Relaxed surfaces of Mg5SSe3Te (P21)

Miller indices refer to the conventional cell with roughly a = 7.4 Å, b = 6.9 Å, c = 11.2 Å, beta = 109.1°. A slab's termination, or an adsorbate's site, needn't be the most stable one. Unless it was free, the lattice is the bulk crystal's, which may come from another functional.

A (001) slab (10 Mg, 2 S, 6 Se and 2 Te atoms), relaxed in r2SCAN with the first 4 atoms held:
20
Lattice="6.8618 0 0 0 7.3676 0 0 0 22.939" pbc="T T F"
Te 0.849 6.201 11.431
Mg 3.646 6.275 11.444
S 4.265 1.305 11.548
Mg 6.726 1.421 11.508
Te 4.189 1.377 6.994
S 0.803 6.032 7.17
Mg 3.093 6.356 7.644
Mg 6.74 0.782 7.681
Mg 0.003 4.857 9.103
Se 0.848 2.442 9.362
Se 4.283 4.904 9.356
Mg 3.458 2.434 9.464
Se 0.839 2.473 13.639
Mg 3.454 2.47 13.602
Se 4.27 4.943 13.582
Mg 6.86 4.904 13.793
Mg 3.139 6.505 15.25
Mg 6.597 0.867 15.28
Se 4.2 1.334 15.75
Se 0.779 6.064 15.909

A (10-1) slab (20 Mg, 4 S, 12 Se and 4 Te atoms), relaxed in r2SCAN:
40
Lattice="6.8618 0 0 0 11.2378 0 0 0 27.2136" pbc="T T F"
S 4.259 8.774 7.214
Se 0.816 6.271 7.483
Mg 6.533 8.471 7.75
Te 4.2 1.762 8.027
Mg 3.165 6.867 8.062
Mg 3.535 10.423 8.813
Mg 6.718 1.439 8.875
Se 0.895 10.374 8.97
Mg 0.035 5.483 9.759
Se 4.32 5.634 9.969
Mg 3.486 3.204 10.265
Se 0.888 3.139 10.431
Se 4.325 9.693 11.224
Mg 0.045 9.797 11.362
Te 0.91 7.208 11.805
Mg 3.72 7.245 11.897
Se 4.318 2.448 12.607
Mg 0.044 2.369 12.761
Mg 3.367 0.083 12.969
S 0.901 0.07 13.097
S 4.332 6.339 14.117
Mg 6.798 6.325 14.245
Mg 3.475 4.04 14.453
Se 0.887 3.96 14.606
Mg 0.289 10.401 15.317
Te 4.341 10.438 15.409
Mg 3.476 7.849 15.852
Se 0.894 7.953 15.989
Se 4.319 3.27 16.782
Mg 0.055 3.205 16.949
Se 0.889 0.774 17.244
Mg 3.466 0.925 17.454
Se 4.326 7.272 18.244
Mg 3.287 4.97 18.339
Mg 0.104 7.223 18.401
Te 0.769 4.646 19.187
Mg 6.596 10.78 19.152
Mg 3.103 9.175 19.464
Se 4.247 0.138 19.73
S 0.828 8.872 20

A (001) slab (10 Mg, 2 S, 6 Se and 2 Te atoms), relaxed in r2SCAN with the first 4 atoms held:
20
Lattice="6.8618 0 0 0 7.3676 0 0 0 23.0704" pbc="T T F"
Mg 3.422 2.459 11.577
Se 4.27 4.903 11.562
Se 0.83 2.466 11.675
Mg 6.841 4.889 11.73
Se 4.182 5.034 7.249
Se 0.787 2.368 7.277
Mg 6.585 4.574 7.629
Mg 3.143 2.866 7.937
Mg 3.679 6.297 9.408
S 4.252 1.36 9.52
Mg 6.738 1.451 9.469
Te 0.864 6.227 9.48
Se 4.273 1.216 13.67
Mg 3.454 6.118 13.735
Mg 0.019 1.21 13.816
Se 0.849 6.121 13.801
Mg 3.11 2.677 15.4
Mg 6.732 4.483 15.487
S 0.807 2.336 15.791
Te 4.18 5.035 16.198

A (100) slab (20 Mg, 4 S, 12 Se and 4 Te atoms), relaxed in r2SCAN with the first 16 atoms held:
40
Lattice="6.8618 0 0 0 11.2383 0 0 0 27.2421" pbc="T T F"
Se 4.27 6.47 11.214
Mg 6.841 6.307 11.255
Te 0.849 8.894 11.747
Mg 3.646 8.906 11.821
Mg 0.215 2.332 12.515
Te 4.28 2.344 12.589
Se 0.839 4.769 13.122
Mg 3.41 4.932 13.081
S 4.265 9.593 14.12
Mg 6.726 9.669 14.216
Se 0.838 0.799 14.504
Mg 3.411 0.616 14.583
Mg 6.853 5.584 15.426
Se 4.261 5.674 15.387
Se 0.83 7.98 15.909
Mg 3.422 8.07 15.87
S 4.188 7.183 7.212
Se 0.753 9.716 7.438
Mg 6.466 7.518 7.713
Mg 3.1 9.111 8.019
Se 4.173 3.178 8.244
Mg 3.479 5.555 8.848
Mg 6.528 3.336 8.939
Se 0.823 5.593 8.914
Mg 6.84 10.608 9.685
Se 4.247 10.475 9.842
Mg 3.306 1.651 10.058
S 0.823 1.644 10.222
Se 4.288 1.619 16.76
Mg 0.04 1.702 16.816
S 0.838 4.04 17.134
Mg 3.331 4.001 17.184
Se 4.294 8.826 18.191
Mg 0.078 8.844 18.284
Mg 3.286 11.156 18.328
Te 0.722 0.205 19.04
Mg 6.748 5.128 19.095
Mg 3.169 6.975 19.556
Te 4.197 4.486 19.777
Se 0.769 7.219 20.111

A (20-1) slab (30 Mg, 6 S, 18 Se and 6 Te atoms), relaxed in r2SCAN:
60
Lattice="6.8618 0 0 0 21.2342 0 0 0 23.187" pbc="T T F"
Te 4.168 2.085 6.843
Se 4.203 10.652 7.095
Se 4.225 14.909 7.085
Se 4.201 6.402 7.187
S 4.262 19.05 7.371
Mg 6.666 2.083 7.761
Mg 6.553 6.245 7.817
Mg 6.514 10.883 7.855
Mg 6.531 14.817 7.918
Mg 6.506 19.074 7.988
Mg 3.378 12.785 8.192
Mg 3.515 4.289 8.399
Mg 3.536 16.993 8.385
Mg 3.527 21.101 8.385
Mg 3.759 8.548 8.486
Te 0.923 8.566 8.545
S 0.894 12.829 8.579
Se 0.903 16.941 8.553
Se 0.902 21.196 8.595
Se 0.895 4.187 8.662
Te 4.395 12.694 10.842
Se 4.366 0.062 10.882
Se 4.335 4.261 10.902
Se 4.399 17.005 10.897
S 4.353 8.441 10.952
Mg 0.345 12.706 11.021
Mg 0.116 16.891 11.024
Mg 0.081 0.204 11.056
Mg 0.063 4.205 11.142
Mg 6.812 8.468 11.169
Mg 3.381 2.149 12.018
Mg 3.494 6.412 12.045
Mg 3.512 10.414 12.131
S 0.922 2.176 12.235
Mg 3.547 14.961 12.163
Mg 3.776 19.146 12.166
Se 0.904 6.356 12.285
Se 0.935 10.555 12.305
Se 0.968 14.846 12.29
Te 0.964 19.157 12.345
Se 4.325 6.43 14.525
Te 4.354 2.051 14.642
Se 4.333 10.655 14.592
Se 4.334 14.91 14.634
S 4.325 19.022 14.608
Mg 0.328 2.069 14.701
Mg 0.084 6.328 14.788
Mg 0.096 10.751 14.801
Mg 0.105 14.859 14.802
Mg 6.809 19.067 14.995
Mg 3.075 12.778 15.199
Mg 3.1 17.034 15.269
Mg 3.083 20.969 15.332
Mg 3.122 4.372 15.37
Mg 3.235 8.534 15.426
S 0.831 12.801 15.816
Se 0.77 4.215 16
Se 0.794 16.942 16.102
Se 0.772 21.199 16.092
Te 0.737 8.533 16.344

A (101) slab (30 Mg, 6 S, 18 Se and 6 Te atoms), relaxed in r2SCAN with the first 24 atoms held:
60
Lattice="6.8618 0 0 0 15.3256 0 0 0 29.3093" pbc="T T F"
Mg 0.215 2.235 11.881
Te 4.28 2.28 11.941
Se 0.83 8.808 12.34
Mg 3.422 8.871 12.264
Se 4.261 6.517 12.922
Mg 6.853 6.455 12.997
Te 0.849 13.046 13.32
Mg 3.646 13.09 13.381
Se 4.27 10.644 13.947
Mg 6.841 10.518 14.057
Se 0.838 1.772 14.349
Mg 3.411 1.645 14.502
S 4.265 14.747 15.117
Mg 3.295 5.781 15.197
S 0.834 5.892 15.248
Mg 6.726 14.858 15.168
Mg 6.841 3.668 15.863
Se 4.269 3.541 16.016
Mg 3.41 10.121 16.308
Se 0.839 9.995 16.419
Mg 0.215 7.548 16.985
Te 4.28 7.593 17.045
Se 0.83 14.122 17.444
Mg 3.422 14.184 17.368
Se 0.728 3.537 7.152
Se 4.176 1.045 7.752
Mg 3.118 3.304 7.764
Te 0.688 7.833 7.899
Mg 6.546 1.6 8.293
Mg 3.217 7.64 8.729
Mg 0.035 5.324 8.826
Se 4.253 5.325 8.873
Se 0.754 11.804 9.105
Mg 3.098 11.579 9.815
Mg 6.788 9.535 9.946
Mg 3.288 0.448 10.046
S 4.245 9.443 10.014
S 0.812 0.553 10.182
Mg 6.855 13.588 10.71
Se 4.262 13.538 10.905
Se 0.813 4.7 11.263
Mg 3.389 4.795 11.251
Mg 6.828 11.786 18.041
Se 4.229 11.82 18.094
Te 0.841 2.997 18.421
Mg 3.639 3.112 18.522
Se 4.233 0.614 19.078
Mg 6.815 0.482 19.216
Se 0.843 7.133 19.474
Mg 3.452 6.952 19.68
Mg 6.444 4.976 19.769
S 4.181 4.716 20.23
S 0.782 11.191 20.311
Mg 6.47 9.088 20.52
Mg 3.307 11.044 20.46
Mg 3.137 14.889 21.128
Se 4.155 8.79 21.271
Se 0.728 0.009 21.566
Mg 6.657 13.029 21.595
Te 4.12 12.779 22.489
